Relaxed structures: F-43m InP(110) on P-3m1 Mg3Nb6O11(01-12)

3 cells of InP(110) on 1 of Mg3Nb6O11(01-12), with [001] along [2-1-10]; the film is strained by +2.7% and +2.5% in the plane and −1.6% along its normal. The learned potential PET-MAD placed the film on the substrate, for up to three pairs of terminations. DFT then relaxed up to 6 Å on each side of the interface, with the rest of the substrate held and the rest of the film rigid, and the same atoms of each slab alone.

The interface (33 In, 24 Mg, 48 Nb, 88 O and 33 P atoms), relaxed in r2SCAN+rVV10:
226
Lattice="6.0312 0 0 0 12.8281 0 0 0 60.48" pbc="T T F"
O 4.225 0.015 7.222
O 5.873 7.954 7.636
O 2.778 7.932 7.928
O 1.883 2.595 8.049
Nb 3.429 1.432 8.06
O 4.618 2.851 8.229
Nb 4.45 9.065 8.441
Nb 1.235 9.325 8.362
Mg 0.029 6.268 8.542
O 2.998 10.579 8.553
Mg 3.07 4.145 8.756
Nb 4.797 11.733 9.032
Mg 0.264 2.422 9.219
O 1.617 5.458 9.235
O 4.422 5.559 9.248
Nb 1.49 11.806 9.349
O 0.117 0.468 9.645
O 3.104 0.518 9.696
Nb 2.966 6.944 9.883
O 1.402 8.349 10.197
O 4.494 8.432 10.304
O 3.022 3.51 10.707
Nb 6.012 9.901 10.662
O 0.043 3.499 10.866
O 4.596 11.351 11.12
Mg 3.026 1.653 11.348
Nb 1.637 4.954 11.331
Nb 4.412 4.954 11.318
O 1.434 11.304 11.284
O 6.023 6.278 11.712
Mg 5.998 12.726 11.758
Nb 1.611 7.584 12.25
O 1.402 1.269 12.339
O 4.625 1.274 12.349
Nb 4.392 7.57 12.262
Mg 3.078 10.943 12.35
O 6.011 9.032 12.679
O 3.016 9.022 12.82
Nb 0 2.677 12.947
O 1.508 4.152 13.297
O 4.523 4.152 13.297
Nb 3.016 5.627 13.648
O 0 12.11 13.774
O 3.016 12.083 13.926
O 1.603 7.03 14.24
O 4.428 7.03 14.24
Mg 0 10.186 14.264
Nb 1.398 0.706 14.352
Nb 4.634 0.706 14.352
O 3.016 2.025 14.813
Mg 3.016 8.439 14.813
Nb 1.398 3.345 15.274
Nb 4.634 3.345 15.274
Mg 0 6.692 15.362
O 1.603 9.849 15.385
O 4.428 9.849 15.385
O 3.016 4.795 15.7
O 0 4.769 15.852
Nb 3.016 11.252 15.978
O 1.508 12.727 16.329
O 4.523 12.727 16.329
Nb 0 1.374 16.679
O 3.016 7.856 16.805
O 0 7.83 16.957
O 1.413 2.776 17.272
O 4.619 2.776 17.272
Mg 3.016 5.933 17.296
Nb 1.618 9.28 17.383
Nb 4.413 9.28 17.383
Mg 0 4.186 17.844
O 0 10.6 17.844
Nb 1.618 11.919 18.306
Nb 4.413 11.919 18.306
Mg 3.016 2.439 18.393
O 1.413 5.595 18.417
O 4.619 5.595 18.417
O 0 0.542 18.731
O 3.016 0.515 18.883
Nb 0 6.998 19.01
O 1.508 8.473 19.36
O 4.523 8.473 19.36
Nb 3.016 9.948 19.71
O 0 3.603 19.837
O 3.016 3.576 19.989
Mg 0 1.679 20.327
O 1.603 11.351 20.303
O 4.428 11.351 20.303
Nb 1.398 5.027 20.415
Nb 4.634 5.027 20.415
O 3.016 6.346 20.876
Mg 3.016 12.76 20.876
Nb 1.398 7.666 21.337
Nb 4.634 7.666 21.337
O 1.603 1.342 21.448
O 4.428 1.342 21.448
Mg 0 11.014 21.425
O 3.016 9.116 21.763
O 0 9.09 21.915
Nb 3.016 2.744 22.041
O 1.508 4.22 22.392
O 4.523 4.22 22.392
Nb 0 5.695 22.742
O 3.016 12.178 22.868
O 0 12.151 23.02
O 1.413 7.097 23.335
O 4.619 7.097 23.335
Nb 1.618 0.773 23.446
Nb 4.413 0.773 23.446
Mg 3.016 10.254 23.358
O 0 2.093 23.907
Mg 0 8.507 23.907
Nb 1.618 3.412 24.369
Nb 4.413 3.412 24.369
Mg 3.016 6.76 24.456
O 1.413 9.916 24.48
O 4.619 9.916 24.48
O 0 4.863 24.794
O 3.016 4.836 24.946
Nb 0 11.319 25.073
O 1.508 12.794 25.423
O 4.523 12.794 25.423
Nb 3.016 1.441 25.773
O 0.001 7.9 25.902
O 3.015 7.85 26.105
O 1.606 2.848 26.376
O 4.423 2.847 26.378
Mg 0.005 5.974 26.455
Nb 1.402 9.332 26.457
Nb 4.625 9.329 26.47
O 3.015 10.659 26.934
Mg 3.02 4.243 27.009
Mg 6.026 2.464 27.433
Nb 1.396 11.978 27.393
Nb 4.644 11.994 27.367
O 1.608 5.632 27.623
O 4.451 5.621 27.648
O 3.003 0.599 27.82
O 0.034 0.566 27.967
Nb 3.047 7.026 28.181
O 1.505 8.524 28.439
O 4.497 8.534 28.453
Nb 5.992 9.989 28.749
O 2.994 3.657 29.007
O 0.013 3.646 29.088
O 4.611 11.404 29.328
Mg 3.043 1.722 29.405
O 1.376 11.405 29.426
Nb 1.647 5.147 29.66
Nb 4.387 5.065 29.707
O 6.027 6.434 30.049
Mg 5.997 12.693 30.119
O 4.785 1.437 30.267
Nb 1.458 7.867 30.345
Mg 3.04 11.012 30.354
Nb 4.336 7.704 30.542
O 5.912 9.095 30.661
O 1.539 1.274 30.777
Nb 0.121 2.691 30.787
O 2.818 9.203 31.047
O 1.253 4.102 31.402
In 2.809 5.795 32.289
P 4.398 3.565 32.354
P 4.441 12.055 32.463
In 3.005 1.372 32.662
P 4.537 7.546 33.04
In 3.418 9.776 33.172
In 5.901 3.664 34.499
P 1.306 1.451 34.559
P 1.56 5.588 34.559
In 5.937 12.108 34.589
P 1.402 9.982 34.688
In 0.196 7.716 34.839
In 2.915 1.423 36.621
P 4.463 3.51 36.632
In 3.022 5.641 36.666
P 4.457 7.81 36.71
In 3.002 9.976 36.713
P 4.428 12.129 36.664
P 1.43 1.403 38.715
In 5.992 3.541 38.716
P 1.43 5.679 38.715
In 5.992 7.817 38.716
P 1.43 9.955 38.715
In 5.992 12.093 38.716
In 2.977 1.403 40.763
P 4.446 3.541 40.762
In 2.977 5.679 40.763
P 4.446 7.817 40.762
In 2.977 9.955 40.763
P 4.446 12.093 40.762
P 1.43 1.403 42.809
In 5.992 3.541 42.81
P 1.43 5.679 42.809
In 5.992 7.817 42.81
P 1.43 9.955 42.809
In 5.992 12.093 42.81
In 2.977 1.403 44.858
P 4.446 3.541 44.857
In 2.977 5.679 44.858
P 4.446 7.817 44.857
In 2.977 9.955 44.858
P 4.446 12.093 44.857
P 1.43 1.403 46.904
In 5.992 3.541 46.905
P 1.43 5.679 46.904
In 5.992 7.817 46.905
P 1.43 9.955 46.904
In 5.992 12.093 46.905
In 2.994 1.408 48.917
In 2.994 5.684 48.917
In 2.994 9.96 48.917
P 4.473 3.545 48.972
P 4.473 7.821 48.972
P 4.473 12.097 48.972
P 1.429 1.407 50.988
P 1.429 5.683 50.988
P 1.429 9.959 50.988
In 6.009 3.546 51.065
In 6.009 7.822 51.065
In 6.009 12.098 51.065
In 3.39 1.409 52.585
In 3.39 5.686 52.585
In 3.39 9.961 52.585
P 4.597 3.545 53.22
P 4.597 7.821 53.22
P 4.597 12.097 53.22

The strained slab of F-43m InP(110) alone (33 In and 33 P atoms), relaxed in r2SCAN+rVV10:
66
Lattice="6.0312 0 0 0 12.8281 0 0 0 34.56" pbc="T T F"
P 4.568 3.505 6.856
P 4.568 7.781 6.857
P 4.568 12.057 6.856
In 3.363 1.367 7.502
In 3.363 5.643 7.502
In 3.363 9.919 7.502
In 5.964 3.503 9.01
In 5.964 7.779 9.011
In 5.964 12.055 9.011
P 1.393 1.365 9.097
P 1.393 5.641 9.098
P 1.393 9.917 9.098
P 4.437 3.5 11.117
P 4.437 7.776 11.117
P 4.437 12.052 11.117
In 2.957 1.362 11.162
In 2.957 5.638 11.162
In 2.957 9.914 11.162
P 1.394 1.358 13.183
In 5.956 3.496 13.184
P 1.394 5.634 13.183
In 5.956 7.772 13.184
P 1.394 9.91 13.183
In 5.956 12.048 13.184
In 2.941 1.358 15.231
P 4.41 3.496 15.23
In 2.941 5.634 15.231
P 4.41 7.772 15.23
In 2.941 9.91 15.231
P 4.41 12.048 15.23
P 1.394 1.358 17.278
In 5.956 3.496 17.279
P 1.394 5.634 17.278
In 5.956 7.772 17.279
P 1.394 9.91 17.278
In 5.956 12.048 17.279
In 2.941 1.358 19.326
P 4.41 3.496 19.325
In 2.941 5.634 19.326
P 4.41 7.772 19.325
In 2.941 9.91 19.326
P 4.41 12.048 19.325
P 1.394 1.358 21.372
In 5.956 3.496 21.373
P 1.394 5.634 21.372
In 5.956 7.772 21.373
P 1.394 9.91 21.372
In 5.956 12.048 21.373
In 2.958 1.362 23.385
P 4.436 3.5 23.441
In 2.958 5.638 23.385
P 4.436 7.776 23.441
In 2.958 9.915 23.385
P 4.436 12.052 23.441
P 1.393 1.362 25.457
In 5.973 3.501 25.533
P 1.393 5.638 25.457
In 5.973 7.777 25.533
P 1.393 9.914 25.457
In 5.973 12.053 25.533
In 3.354 1.364 27.053
In 3.354 5.64 27.053
In 3.354 9.916 27.053
P 4.561 3.5 27.689
P 4.561 7.776 27.689
P 4.561 12.052 27.689
